Relaxed point defects in Hf3Ti3N5 (Cm)

Each is one defect in a periodic cell, named by the atoms that it adds and removes. Nearby atoms may have rearranged, and its site needn't be the most stable one. Unless it was free, the lattice is the bulk crystal's, which may come from another functional.

One N vacancy (Hf18N29Ti18), relaxed in r2SCAN:
65
Lattice="0 9.3179 0 -8.0884 -4.659 0.0011 -3.6166 0 10.0866" pbc="T T T"
Hf -7.176 -3.069 1.224
Hf -7.176 3.069 1.224
Hf -1.792 3.084 1.248
Hf -1.792 6.234 1.248
Hf -4.48 -1.594 1.252
Hf -7.215 0 1.302
Hf -1.8 0 1.299
Hf -4.48 1.594 1.252
Hf -4.528 4.659 1.293
N -8.999 -3.092 2.567
N -6.295 -1.54 2.574
N -8.96 0 2.586
N -3.561 0 2.57
N -6.295 1.54 2.574
N -8.999 3.092 2.567
N -3.607 3.102 2.592
N -3.607 6.216 2.592
Ti -8.111 -1.662 3.737
Ti -5.285 0 3.73
Ti -8.111 1.662 3.737
Ti -8.008 4.659 3.732
Ti -2.607 4.659 3.735
Ti -2.734 1.641 3.751
Ti -5.405 2.934 3.78
Ti -5.405 6.384 3.78
Ti -2.734 7.676 3.751
N -4.478 -1.534 4.984
N -4.478 1.534 4.984
N -7.178 3.124 4.969
N -1.792 3.122 4.981
N -7.178 6.194 4.969
N -1.792 6.196 4.981
Hf -8.967 -3.081 6.285
Hf -6.275 -1.581 6.293
Hf -9.014 0 6.337
Hf -3.627 0 6.345
Hf -6.275 1.581 6.293
Hf -8.967 3.081 6.285
Hf -3.578 3.081 6.303
Hf -6.3 4.659 6.293
Hf -3.578 6.237 6.303
N -10.792 -3.105 7.62
N -8.101 -1.56 7.619
N -10.75 0 7.63
N -5.362 0 7.63
N -8.101 1.56 7.619
N -10.792 3.105 7.62
N -5.406 3.105 7.623
N -8.056 4.659 7.613
N -5.406 6.213 7.623
Ti -9.935 -1.646 8.791
Ti -7.07 0 8.769
Ti -9.935 1.646 8.791
Ti -4.542 1.643 8.789
Ti -7.236 3.024 8.783
Ti -9.782 4.659 8.81
Ti -4.386 4.659 8.773
Ti -7.236 6.294 8.783
Ti -4.542 7.675 8.789
N -8.984 -3.106 10.008
N -6.305 -1.538 10.022
N -6.305 1.538 10.022
N -8.984 3.106 10.008
N -3.605 3.118 10.026
N -3.605 6.2 10.026
